Relaxed point defects in AgCuHgSnS4 (I-4)

Each is one defect in a periodic cell, named by the atoms that it adds and removes. Nearby atoms may have rearranged, and its site needn't be the most stable one. Unless it was free, the lattice is the bulk crystal's, which may come from another functional.

Hg in place of one Sn atom (Ag6Cu6Hg7S24Sn5, charge -2), loosely relaxed in r2SCAN:
48
Lattice="2.8686 -8.6058 -5.5708 2.8686 8.6058 -5.5708 8.6058 -2.8686 5.5708" pbc="T T T"
Hg 5.9 -2.988 -8.463
Sn 8.609 -0.034 -8.351
Hg 5.709 2.862 -8.284
S 4.355 -4.458 -6.883
S 7.119 -1.293 -6.906
S 4.32 1.23 -6.853
Ag 14.334 -2.867 -5.566
Cu 5.723 -0.052 -5.589
Cu 5.687 -5.752 -5.543
Ag 8.607 -2.836 -5.54
S 7.027 1.352 -4.412
S 4.462 4.342 -4.411
S 6.968 -4.349 -4.272
S 4.445 -1.396 -4.257
S 4.435 -7.139 -4.195
S 12.786 -4.356 -4.202
S 10.243 -1.368 -4.238
Hg 8.494 0.09 -2.903
Hg 8.615 -5.76 -2.846
Sn 5.73 -2.854 -2.796
Sn 11.486 -2.873 -2.806
Hg 5.76 2.853 -2.762
Sn 11.437 2.873 -2.792
Hg 2.941 0.11 -2.685
Hg 8.528 5.635 -2.666
S 1.445 -1.576 -1.366
S 10.015 -9.852 -1.33
S 7.233 -7.347 -1.336
S 4.252 -4.088 -1.308
S 9.987 -4.13 -1.341
S 7.226 -1.602 -1.339
S 9.966 1.6 -1.34
S 4.22 1.564 -1.176
S 7.25 4.171 -1.165
Cu 8.628 -8.593 -0.009
Ag 5.744 -5.716 -0.007
Ag 11.469 -5.733 -0.015
Cu 8.603 -2.858 -0.025
Cu 2.84 -2.81 -0.031
Ag 5.755 -0.022 0.016
Ag 11.438 -0.003 -0.005
Cu 8.664 2.889 0.032
S 9.87 -7.204 1.322
S 7.342 -4.237 1.297
S 4.137 -1.5 1.326
S 9.861 -1.493 1.302
S 7.391 1.463 1.295
Sn 8.641 -0.002 2.788

Hg in place of one Sn atom (Ag6Cu6Hg7S24Sn5, charge -1, atomic moments summing to 0.9 μB), loosely relaxed in r2SCAN:
48
Lattice="2.8686 -8.6058 -5.5708 2.8686 8.6058 -5.5708 8.6058 -2.8686 5.5708" pbc="T T T"
Hg 5.881 -2.978 -8.459
Sn 8.613 -0.025 -8.342
Hg 5.707 2.869 -8.289
S 4.366 -4.462 -6.876
S 7.128 -1.303 -6.9
S 4.317 1.234 -6.855
Cu 5.741 -0.043 -5.606
Cu 5.685 -5.763 -5.534
Ag 8.62 -2.848 -5.546
S 7.025 1.362 -4.407
S 4.464 4.346 -4.401
S 6.973 -4.346 -4.272
S 4.454 -1.388 -4.262
S 4.428 -7.146 -4.189
S 12.781 -4.348 -4.204
S 10.242 -1.372 -4.241
Hg 8.497 0.074 -2.913
Hg 8.609 -5.761 -2.841
Sn 11.471 -2.877 -2.792
Sn 5.734 -2.848 -2.798
Hg 5.752 2.845 -2.757
Sn 11.442 2.875 -2.794
Hg 2.941 0.104 -2.701
Hg 8.541 5.641 -2.682
S 1.449 -1.575 -1.36
S 10.02 -9.855 -1.329
S 7.238 -7.345 -1.322
S 4.255 -4.083 -1.311
S 9.977 -4.135 -1.329
S 7.222 -1.59 -1.334
S 9.958 1.599 -1.342
S 4.215 1.563 -1.176
S 7.263 4.169 -1.174
Cu 8.634 -8.604 -0.011
Ag 5.74 -5.717 -0.02
Ag 11.474 -5.734 -0.016
Cu 2.831 -2.816 -0.032
Cu 8.596 -2.849 -0.024
Ag 5.739 -0.029 0.018
Ag 11.437 0.014 -0.013
Cu 8.665 2.888 0.027
Ag 11.463 5.738 -0.004
S 9.869 -7.206 1.324
S 7.342 -4.238 1.299
S 4.132 -1.503 1.335
S 9.868 -1.49 1.304
S 7.384 1.459 1.296
Sn 8.644 -0.004 2.79

Sn in place of one S atom (Ag6Cu6Hg6S23Sn7, charge -2), loosely relaxed in r2SCAN:
48
Lattice="2.8686 -8.6058 -5.5708 2.8686 8.6058 -5.5708 8.6058 -2.8686 5.5708" pbc="T T T"
Hg 5.576 -3.028 -8.457
Sn 8.618 -0.036 -8.366
Hg 5.706 2.875 -8.277
S 7.163 -1.454 -7.021
S 4.305 1.194 -6.899
S 4.245 -4.482 -6.815
Cu 5.609 -0.33 -5.914
Ag 2.877 8.587 -5.576
Cu 5.649 -5.69 -5.482
Ag 2.868 -2.757 -5.526
Ag 2.981 2.868 -5.479
Ag 8.603 -2.823 -5.402
Sn 7.085 1.367 -4.772
S 12.726 -4.344 -4.28
S 4.467 -1.288 -4.254
S 10.233 -1.33 -4.269
S 4.437 -7.146 -4.203
S 6.934 -4.296 -4.231
S 4.492 4.424 -4.202
Hg 8.629 -5.729 -2.912
Sn 11.41 -2.85 -2.859
Sn 5.693 -2.805 -2.754
Hg 8.341 0.141 -2.793
Sn 5.785 2.798 -2.811
Hg 2.872 0.078 -2.69
Sn 11.493 2.823 -2.702
Hg 8.502 5.643 -2.708
S 7.313 -7.379 -1.389
S 9.997 -9.899 -1.309
S 4.296 -4.133 -1.265
S 9.969 -4.146 -1.349
S 1.525 -1.612 -1.276
S 7.19 -1.694 -1.202
S 10.071 1.566 -1.224
S 4.195 1.702 -1.218
S 7.136 4.145 -1.195
Ag 6.057 -5.573 -0.147
Ag 5.751 0.066 -0.084
Cu 8.633 2.875 -0.052
Cu 8.662 -8.587 0.018
Cu 2.928 -2.854 0.045
Cu 8.652 -2.903 0.038
S 9.903 -7.187 1.328
S 4.208 -1.452 1.305
S 9.91 -1.474 1.308
S 7.409 1.464 1.268
S 7.424 -4.22 1.437
Sn 8.588 -0.037 2.777

Sn in place of one S atom (Ag6Cu6Hg6S23Sn7, charge -1, atomic moments summing to 0.6 μB), loosely relaxed in r2SCAN:
48
Lattice="2.8686 -8.6058 -5.5708 2.8686 8.6058 -5.5708 8.6058 -2.8686 5.5708" pbc="T T T"
Hg 5.597 -2.998 -8.448
Sn 8.613 -0.044 -8.373
Hg 5.713 2.873 -8.298
S 7.175 -1.441 -6.992
S 4.292 1.206 -6.915
S 4.259 -4.472 -6.824
Cu 5.567 -0.349 -5.916
Ag 2.882 8.577 -5.572
Cu 5.651 -5.695 -5.496
Ag 2.872 -2.769 -5.506
Ag 2.972 2.853 -5.471
Ag 8.617 -2.845 -5.401
Sn 7.098 1.376 -4.8
S 12.715 -4.354 -4.284
S 4.439 -7.152 -4.206
S 6.94 -4.319 -4.229
S 10.239 -1.353 -4.243
S 4.484 -1.307 -4.213
S 4.475 4.414 -4.204
Hg 8.645 -5.719 -2.876
Sn 11.419 -2.873 -2.853
Hg 8.377 0.191 -2.809
Sn 5.782 2.799 -2.82
Sn 5.752 -2.795 -2.741
Hg 2.854 0.105 -2.669
Sn 11.485 2.826 -2.707
Hg 8.497 5.675 -2.683
S 7.316 -7.404 -1.393
S 10.005 -9.899 -1.303
S 4.279 -4.101 -1.304
S 9.98 -4.14 -1.326
S 1.522 -1.611 -1.294
S 7.224 -1.655 -1.206
S 10.08 1.565 -1.218
S 4.211 1.702 -1.221
S 7.141 4.138 -1.213
Ag 6.092 -5.535 -0.256
Ag 5.739 0.053 -0.078
Cu 8.619 2.858 -0.054
Cu 8.657 -8.61 0.026
Cu 2.903 -2.861 0.041
Cu 8.631 -2.907 0.055
S 9.89 -7.194 1.329
S 4.188 -1.463 1.301
S 9.88 -1.47 1.318
S 7.383 1.463 1.278
S 7.385 -4.238 1.437
Sn 8.581 -0.022 2.792

Sn in place of one Ag atom (Ag5Cu6Hg6S24Sn7, charge +3), loosely relaxed in r2SCAN:
48
Lattice="2.8686 -8.6058 -5.5708 2.8686 8.6058 -5.5708 8.6058 -2.8686 5.5708" pbc="T T T"
Sn 5.74 -0.005 -11.135
Sn 8.654 -0.083 -8.316
Hg 5.987 -3.053 -8.194
Hg 5.531 3.036 -8.189
S 4.328 -4.446 -6.855
S 4.367 1.235 -6.864
S 7.116 -1.244 -6.845
Cu 5.659 -5.755 -5.57
Cu 11.46 -0.042 -5.562
Ag 2.869 2.845 -5.57
Ag 8.54 -2.9 -5.515
Cu 5.727 -0.017 -5.518
S 4.407 -7.175 -4.272
S 6.926 -4.394 -4.253
S 12.822 -4.314 -4.279
S 4.447 -1.43 -4.281
S 10.171 -1.401 -4.28
S 7.003 1.398 -4.281
S 4.516 4.307 -4.294
Hg 3.071 0.202 -2.946
Hg 8.426 5.52 -2.936
Hg 8.585 -5.712 -2.806
Sn 5.721 -2.871 -2.782
Sn 11.438 -2.791 -2.775
Hg 8.542 -0.01 -2.788
Sn 5.773 2.848 -2.768
Sn 11.371 2.834 -2.834
S 10.016 -4.136 -1.354
S 10.044 -9.923 -1.286
S 7.244 -7.363 -1.327
S 4.238 -4.113 -1.29
S 7.198 -1.617 -1.311
S 1.426 -1.539 -1.308
S 4.276 1.634 -1.262
S 9.991 1.576 -1.307
S 7.196 4.128 -1.239
Cu 8.614 -2.884 -0.078
Ag 5.757 -5.748 0.005
Ag 11.444 -5.717 -0.013
Cu 2.861 -2.804 -0.012
Ag 5.811 0.041 -0.01
Cu 8.665 2.874 0.016
S 9.837 -7.183 1.267
S 7.353 -4.231 1.266
S 9.854 -1.52 1.274
S 4.172 -1.448 1.263
S 7.385 1.51 1.324
Sn 8.695 0.034 2.728

Sn in place of one Ag atom (Ag5Cu6Hg6S24Sn7, charge +1), relaxed in r2SCAN:
48
Lattice="2.8686 -8.6058 -5.5708 2.8686 8.6058 -5.5708 8.6058 -2.8686 5.5708" pbc="T T T"
Hg 5.857 -2.953 -8.252
Sn 8.659 -0.02 -8.306
Hg 5.691 2.892 -8.263
S 4.318 -4.484 -6.865
S 7.13 -1.233 -6.856
S 4.341 1.242 -6.845
Cu 5.747 -5.713 -5.592
Ag 8.612 -2.842 -5.554
Ag 8.615 2.862 -5.552
Cu 5.753 5.701 -5.553
Cu 5.742 0.009 -5.534
Cu 11.459 0.004 -5.535
S 7.011 -4.335 -4.277
S 4.482 -1.419 -4.282
S 7.015 1.39 -4.253
S 4.478 4.315 -4.273
S 4.554 -7.068 -4.17
S 10.222 -1.401 -4.24
S 12.64 -4.488 -4.089
Hg 2.943 0.073 -2.876
Hg 8.561 5.67 -2.874
Hg 8.6 -5.747 -2.801
Sn 5.736 -2.887 -2.793
Hg 8.587 -0.019 -2.763
Sn 11.474 2.804 -2.84
Sn 5.754 2.855 -2.786
Sn 11.422 -2.867 -2.716
S 9.867 -9.732 -1.477
S 1.611 -1.718 -1.445
S 7.227 -7.327 -1.278
S 4.29 -4.15 -1.292
S 9.946 -4.134 -1.274
S 7.176 -1.598 -1.31
S 4.255 1.621 -1.314
S 10.001 1.616 -1.314
S 7.197 4.162 -1.316
Cu 8.6 2.898 -0.054
Ag 11.466 -5.723 -0.016
Cu 8.569 -2.839 -0.021
Ag 5.713 0.001 0
Ag 11.454 -0.006 -0.001
Sn 11.431 5.711 -0.036
S 7.316 1.507 1.237
S 9.908 -7.254 1.284
S 7.369 -4.27 1.299
S 4.108 -1.473 1.284
S 9.837 -1.48 1.292
Sn 8.612 0.077 2.703

Sn in place of one Ag atom (Ag5Cu6Hg6S24Sn7, charge +2, atomic moments summing to 0.8 μB), relaxed in r2SCAN:
48
Lattice="2.8686 -8.6058 -5.5708 2.8686 8.6058 -5.5708 8.6058 -2.8686 5.5708" pbc="T T T"
Sn 8.653 -0.048 -8.304
Hg 5.922 -3.013 -8.219
Hg 5.598 2.975 -8.214
S 4.316 -4.468 -6.864
S 7.125 -1.244 -6.844
S 4.352 1.235 -6.846
Cu 5.677 -5.749 -5.567
Cu 11.459 -0.03 -5.569
Ag 8.619 2.857 -5.554
Ag 8.58 -2.883 -5.53
Cu 5.735 -0.01 -5.521
S 6.958 -4.366 -4.27
S 4.459 -1.429 -4.279
S 10.2 -1.406 -4.261
S 7.007 1.39 -4.264
S 4.509 4.317 -4.285
S 4.476 -7.11 -4.188
S 12.745 -4.403 -4.171
Hg 3.003 0.139 -2.916
Hg 8.487 5.593 -2.909
Hg 8.587 -5.725 -2.808
Sn 5.726 -2.879 -2.785
Hg 8.577 -0.015 -2.782
Sn 5.764 2.85 -2.775
Sn 11.424 2.818 -2.845
Sn 11.437 -2.832 -2.746
S 9.94 -9.831 -1.4
S 1.535 -1.64 -1.402
S 7.234 -7.34 -1.304
S 4.264 -4.129 -1.284
S 9.983 -4.136 -1.319
S 7.188 -1.605 -1.315
S 4.257 1.632 -1.288
S 9.998 1.599 -1.313
S 7.203 4.136 -1.273
Cu 8.597 -2.86 -0.057
Ag 11.45 -5.722 -0.017
Cu 2.873 -2.831 0.001
Ag 5.765 0.029 -0.012
Ag 11.469 -0.003 0.001
Cu 8.65 2.892 0.001
S 9.867 -7.226 1.269
S 7.364 -4.25 1.277
S 9.845 -1.493 1.278
S 4.147 -1.446 1.28
S 7.35 1.512 1.283
Sn 8.644 0.051 2.714
Sn 8.601 -2.883 5.551

Sn in place of one Cu atom (Ag6Cu5Hg6S24Sn7, charge +3), loosely relaxed in r2SCAN:
48
Lattice="2.8686 -8.6058 -5.5708 2.8686 8.6058 -5.5708 8.6058 -2.8686 5.5708" pbc="T T T"
Hg 5.5 -3.107 -8.523
S 7.154 -1.362 -6.965
S 4.3 1.348 -6.976
S 4.309 -4.521 -6.831
Cu 5.732 -5.777 -5.563
Sn 5.724 -0.005 -5.564
Ag 8.625 -2.927 -5.486
Ag 2.851 2.947 -5.505
S 4.442 -7.172 -4.291
S 6.993 -4.39 -4.265
S 12.778 -4.339 -4.331
S 10.264 -1.424 -4.296
S 4.5 4.374 -4.281
S 4.371 -1.442 -4.171
S 7.096 1.435 -4.183
Hg 3.072 -5.507 -2.987
Sn 5.808 -8.532 -2.821
Hg 8.635 -5.781 -2.785
Sn 11.43 -2.991 -2.844
Hg 8.629 5.714 -2.784
Sn 5.847 -2.919 -2.735
Sn 5.661 2.925 -2.724
Hg 8.863 -0.198 -2.586
Hg 2.612 0.207 -2.595
S 9.996 -9.893 -1.329
S 7.226 -7.343 -1.271
S 4.278 -4.077 -1.282
S 9.956 -4.113 -1.296
S 1.496 -1.654 -1.32
S 7.189 -1.543 -1.266
S 4.276 1.576 -1.268
S 9.997 1.648 -1.31
S 7.2 4.143 -1.32
Ag 11.398 -5.756 -0.056
Ag 5.788 -5.691 -0.065
Cu 8.627 -8.633 -0.043
Cu 2.891 -2.835 0.015
Cu 8.575 -2.83 -0.001
Cu 8.595 2.91 -0.024
Ag 5.72 -0.005 0.121
S 9.837 -7.244 1.283
S 7.347 -4.246 1.289
S 4.119 -1.488 1.347
S 9.843 -1.434 1.271
S 7.356 1.508 1.286
Sn 8.604 -5.73 2.749
Sn 8.555 0.008 2.775
Ag 8.634 -2.883 5.459

Sn in place of one Cu atom (Ag6Cu5Hg6S24Sn7, charge +1), relaxed in r2SCAN:
48
Lattice="2.8686 -8.6058 -5.5708 2.8686 8.6058 -5.5708 8.6058 -2.8686 5.5708" pbc="T T T"
Hg 5.6 -3.007 -8.532
S 7.311 -1.481 -7.197
S 4.097 1.576 -7.196
S 4.328 -4.475 -6.882
Cu 5.724 -5.702 -5.57
Sn 5.649 -0.026 -5.614
Ag 8.497 -2.897 -5.476
Ag 2.823 2.892 -5.453
S 10.121 -1.362 -4.371
S 4.487 -7.153 -4.32
S 12.732 -4.291 -4.308
S 4.522 4.309 -4.286
S 6.97 -4.377 -4.209
S 7.184 1.515 -4.012
S 4.241 -1.632 -3.922
Hg 2.98 -5.577 -2.975
Sn 5.854 -8.615 -2.938
Sn 11.368 -2.849 -2.913
Hg 8.652 -5.761 -2.787
Sn 11.494 2.845 -2.777
Hg 8.612 5.684 -2.794
Sn 5.736 2.951 -2.684
Sn 5.771 -2.985 -2.623
Hg 8.751 -0.102 -2.626
Hg 2.74 0.082 -2.587
S 7.212 -7.355 -1.366
S 9.965 -9.866 -1.325
S 9.999 -4.091 -1.335
S 4.273 1.643 -1.259
S 10.012 1.643 -1.263
S 4.261 -4.255 -1.208
S 1.454 -1.663 -1.23
S 7.23 -1.623 -1.242
S 7.204 4.211 -1.237
Ag 11.458 -5.71 -0.091
Cu 8.579 -8.597 -0.045
Ag 5.84 -5.78 0.002
Cu 2.912 -2.891 0.006
Cu 8.639 -2.868 0.032
Ag 5.791 0.06 -0.003
Cu 8.602 2.914 -0.014
S 9.829 -7.191 1.228
S 4.24 -1.504 1.206
S 7.387 -4.265 1.328
S 7.387 1.5 1.298
S 9.873 -1.486 1.354
Sn 8.574 -0.004 2.792
Ag 8.599 -2.831 5.508

Sn in place of one Cu atom (Ag6Cu5Hg6S24Sn7, charge +2, atomic moments summing to 0.7 μB), relaxed in r2SCAN:
48
Lattice="2.8686 -8.6058 -5.5708 2.8686 8.6058 -5.5708 8.6058 -2.8686 5.5708" pbc="T T T"
Hg 5.543 -3.076 -8.525
S 7.213 -1.426 -7.092
S 4.2 1.441 -7.102
S 4.314 -4.505 -6.848
Cu 5.733 -5.743 -5.562
Sn 5.71 0.005 -5.579
Ag 8.553 -2.9 -5.498
Ag 2.857 2.916 -5.512
S 4.463 -7.164 -4.303
S 12.764 -4.315 -4.316
S 10.189 -1.396 -4.334
S 4.511 4.34 -4.278
S 6.983 -4.378 -4.239
S 4.308 -1.529 -4.057
S 7.164 1.495 -4.068
Hg 3.017 -5.549 -2.975
Sn 5.821 -8.577 -2.872
Sn 11.388 -2.932 -2.883
Hg 8.628 -5.77 -2.783
Hg 8.618 5.691 -2.789
Sn 5.806 -2.942 -2.687
Sn 5.703 2.942 -2.695
Hg 8.809 -0.147 -2.608
Hg 2.677 0.145 -2.609
S 9.985 -9.89 -1.332
S 7.214 -7.355 -1.312
S 4.269 -4.159 -1.251
S 9.97 -4.107 -1.312
S 1.486 -1.66 -1.282
S 7.205 -1.578 -1.255
S 4.273 1.608 -1.264
S 10.004 1.649 -1.287
S 7.204 4.178 -1.267
Cu 8.606 -8.629 -0.051
Ag 11.421 -5.738 -0.065
Ag 5.81 -5.729 -0.029
Cu 2.903 -2.865 0.016
Cu 8.609 -2.836 0.015
Cu 8.603 2.915 -0.007
Ag 5.754 0.028 0.07
S 9.826 -7.227 1.258
S 7.372 -4.25 1.306
S 4.176 -1.494 1.284
S 9.864 -1.444 1.305
S 7.369 1.508 1.298
Sn 8.614 -5.742 2.769
Sn 8.562 0.003 2.785
Ag 8.624 -2.865 5.478

Sn in place of one Hg atom (Ag6Cu6Hg5S24Sn7, charge +2), relaxed in r2SCAN:
48
Lattice="2.8686 -8.6058 -5.5708 2.8686 8.6058 -5.5708 8.6058 -2.8686 5.5708" pbc="T T T"
Hg 5.729 -2.9 -8.342
Sn 8.653 -0.057 -8.296
S 4.315 -4.477 -6.883
S 7.106 -1.251 -6.869
S 4.406 1.335 -6.932
Ag 2.889 -8.571 -5.579
Cu 5.737 -5.707 -5.591
Ag 8.602 -2.863 -5.577
Cu 5.736 0.053 -5.571
Ag 2.862 2.859 -5.554
Ag 8.576 2.873 -5.559
Cu 5.693 5.704 -5.553
S 7.016 -4.37 -4.266
S 12.777 -4.338 -4.277
S 4.452 -1.372 -4.307
S 10.212 -1.372 -4.267
S 4.456 -7.063 -4.206
S 6.993 1.406 -4.233
S 4.461 4.316 -4.24
Sn 11.454 -2.897 -2.851
Sn 5.766 -2.834 -2.876
Sn 2.885 -5.755 -2.792
Hg 8.662 -5.757 -2.787
Hg 2.866 0.034 -2.79
Hg 8.577 -0.014 -2.77
Hg 8.602 5.707 -2.786
Sn 5.728 2.868 -2.747
Sn 11.448 2.891 -2.731
S 10.016 -9.885 -1.359
S 4.182 -4.168 -1.375
S 7.231 -7.326 -1.287
S 10.019 -4.101 -1.3
S 1.491 -1.6 -1.304
S 7.165 -1.633 -1.3
S 4.242 1.597 -1.285
S 9.994 1.589 -1.298
S 7.218 4.139 -1.295
Cu 8.639 -8.623 -0.029
Ag 11.455 -5.742 -0.006
Cu 8.576 -2.87 -0.016
Ag 5.747 0.008 0.022
Cu 8.63 2.886 -0.006
S 7.363 -4.3 1.279
S 4.112 -1.484 1.28
S 9.863 -1.499 1.272
S 7.364 1.486 1.281
S 9.928 -7.306 1.357
Sn 8.62 -0.004 2.744

Hg in place of one Ag atom (Ag11Cu12Hg13S48Sn12, charge +1), relaxed in r2SCAN:
96
Lattice="-8.6058 -8.6058 -5.5708 8.6058 -8.6058 -5.5708 5.7372 -5.7372 11.1416" pbc="T T T"
S 1.621 -15.703 -9.801
Hg -0.057 -14.281 -8.301
S 1.386 -18.467 -6.877
S -4.347 -12.733 -6.884
S 1.404 -12.735 -6.866
Cu 0.005 -17.206 -5.565
Ag -2.873 -14.336 -5.562
Ag 2.875 -14.339 -5.553
Cu -5.73 -11.473 -5.574
Cu 0.006 -11.469 -5.572
Cu 5.74 -11.48 -5.579
Ag -2.861 -8.605 -5.564
Ag 2.858 -8.6 -5.564
S 4.476 -18.608 -4.264
S 1.263 -15.813 -4.262
S -1.253 -12.87 -4.269
S 4.486 -12.859 -4.258
S -4.469 -10.085 -4.268
S 1.258 -10.077 -4.263
S -1.253 -7.128 -4.264
S 4.477 -7.126 -4.272
S 6.994 -10.11 -4.233
Hg 2.866 -17.205 -2.784
Sn -0.001 -14.341 -2.785
Sn 5.739 -14.348 -2.789
Hg -2.852 -11.49 -2.783
Hg 2.854 -11.479 -2.79
Sn -5.713 -8.637 -2.77
Sn -0.002 -8.608 -2.784
Sn 5.716 -8.581 -2.77
Hg -2.867 -5.755 -2.799
Hg 2.857 -5.741 -2.779
Hg 8.669 -11.551 -2.736
S 4.238 -21.334 -1.352
S -1.47 -15.605 -1.311
S 4.265 -15.601 -1.311
S 1.473 -13.085 -1.309
S 7.2 -13.083 -1.3
S -1.477 -9.867 -1.311
S 4.265 -9.87 -1.312
S 1.476 -7.352 -1.31
S -4.272 -7.345 -1.305
S 7.214 -7.348 -1.301
S -1.475 -4.136 -1.306
Hg 5.738 -22.941 0.002
Cu 2.87 -20.077 -0.003
Ag 5.737 -17.203 -0.003
Cu -2.868 -14.34 -0.018
Cu 2.873 -14.34 -0.006
Cu 8.606 -14.344 -0.007
Ag 0.001 -11.474 -0.011
Ag 5.733 -11.471 0.009
Cu -2.868 -8.605 -0.005
Cu 2.873 -8.608 -0.003
Ag 0 -5.749 -0.004
S 4.123 -18.675 1.297
S 1.612 -15.746 1.291
S 7.348 -15.736 1.307
S -1.611 -12.958 1.297
S 4.125 -12.95 1.307
S 9.861 -12.942 1.299
S 1.61 -10.006 1.301
S 7.351 -10.002 1.306
S -1.61 -7.215 1.304
S 4.134 -7.218 1.304
S 1.62 -4.277 1.293
Hg 11.404 -14.409 2.727
Hg 0.072 -14.286 2.729
Sn 2.867 -17.204 2.79
Sn 8.598 -17.214 2.781
Hg 5.734 -14.343 2.782
Sn -2.834 -11.451 2.763
Sn 2.879 -11.466 2.782
Sn 8.602 -11.475 2.789
Hg 0.015 -8.601 2.77
Hg 5.745 -8.609 2.782
Sn 2.879 -5.75 2.783
S 4.343 -15.952 4.264
S 10.064 -15.958 4.276
S 1.409 -12.727 4.272
S 7.132 -12.735 4.263
S -1.39 -10.206 4.266
S 4.347 -10.211 4.261
S 10.089 -10.222 4.257
S 1.396 -6.995 4.259
S 4.336 -4.473 4.258
Cu 0.014 -11.457 5.564
Cu 5.742 -11.471 5.566
Ag 2.867 -8.609 5.559
Ag 8.607 -8.611 5.557
Ag 2.868 -2.869 5.57
S 1.264 -10.081 6.883
S 6.999 -10.075 6.874
S 4.479 -7.124 6.867
Sn 5.707 -8.626 8.335
S 7.239 -7.352 9.796

Hg in place of one Cu atom (Ag12Cu11Hg13S48Sn12, charge +1), relaxed in r2SCAN:
96
Lattice="-8.6058 -8.6058 -5.5708 8.6058 -8.6058 -5.5708 5.7372 -5.7372 11.1416" pbc="T T T"
S 1.618 -15.751 -9.86
Hg 0.084 -14.243 -8.469
S 1.515 -18.64 -7.031
S -4.358 -12.735 -6.897
S 1.403 -12.73 -6.877
Ag 2.946 -14.287 -5.622
Cu 0.004 -11.477 -5.574
Cu 5.747 -11.47 -5.58
Ag 2.856 -8.646 -5.566
S 4.49 -18.621 -4.266
S -1.25 -12.867 -4.258
S -4.451 -10.092 -4.304
S 1.254 -10.099 -4.251
S 6.999 -10.059 -4.288
S -1.262 -7.145 -4.257
S 4.444 -7.13 -4.3
S 4.5 -12.846 -4.246
S 1.433 -15.694 -4.106
Hg 8.519 -11.583 -2.898
Sn 5.735 -14.358 -2.788
Hg -2.877 -11.472 -2.776
Hg 2.855 -11.49 -2.786
Sn -5.678 -8.597 -2.841
Sn -0.003 -8.616 -2.78
Sn 5.679 -8.618 -2.84
Hg -2.855 -5.733 -2.798
Hg 2.851 -5.744 -2.788
Hg 2.982 -17.31 -2.673
Sn -0.012 -14.287 -2.726
S 7.08 -7.17 -1.458
S 4.26 -21.335 -1.311
S -1.458 -15.607 -1.284
S 4.277 -15.59 -1.277
S 1.473 -13.054 -1.258
S 7.21 -13.099 -1.305
S -1.476 -9.875 -1.305
S 4.261 -9.859 -1.312
S -4.258 -7.356 -1.314
S 1.472 -7.356 -1.311
S -1.474 -4.132 -1.307
Ag 5.667 -11.535 -0.068
Ag 5.755 -17.215 0.006
Cu 8.605 -14.356 -0.004
Cu -2.859 -14.34 0.005
Cu 2.867 -14.341 0.009
Ag -0.011 -11.451 0.035
Cu -2.867 -8.612 -0.005
Cu 2.868 -8.607 -0.006
Hg 8.598 -8.599 0.007
Ag -0.013 -5.756 -0.015
Cu 2.868 -2.871 -0.016
Ag 5.676 -5.675 0.084
S 4.11 -18.676 1.276
S 1.609 -15.738 1.311
S 7.35 -15.741 1.314
S -1.603 -12.955 1.313
S 4.117 -12.964 1.331
S 9.857 -12.97 1.318
S 1.62 -9.992 1.317
S -1.615 -7.22 1.305
S 4.114 -7.216 1.313
S 1.619 -4.285 1.271
S 7.171 -10.131 1.46
Sn 2.866 -17.215 2.784
Sn 8.619 -17.207 2.785
Hg 0.004 -14.353 2.792
Hg 5.733 -14.362 2.787
Hg 11.498 -14.362 2.795
Sn -2.852 -11.488 2.791
Sn 2.859 -11.477 2.795
Sn 8.611 -11.544 2.838
Hg 0.001 -8.61 2.781
Sn 2.855 -5.734 2.791
Hg 5.625 -8.536 2.908
S 4.344 -15.97 4.262
S 10.085 -15.954 4.265
S 7.115 -12.771 4.297
S 1.391 -12.74 4.265
S -1.393 -10.214 4.263
S 4.313 -10.234 4.307
S 10.052 -10.217 4.283
S 1.391 -7.001 4.263
S 4.355 -4.493 4.255
Ag -2.864 -14.341 5.542
Ag 2.886 -14.339 5.548
Cu 0.008 -11.467 5.563
Cu 5.732 -11.489 5.579
Cu 11.467 -11.478 5.559
Ag 2.854 -8.592 5.593
Ag 8.598 -8.608 5.61
Ag 2.9 -2.934 5.639
S 1.256 -10.086 6.884
S 6.982 -10.087 6.88
S 4.484 -7.132 6.876
Sn 5.732 -8.609 8.357
S 7.206 -7.352 9.83
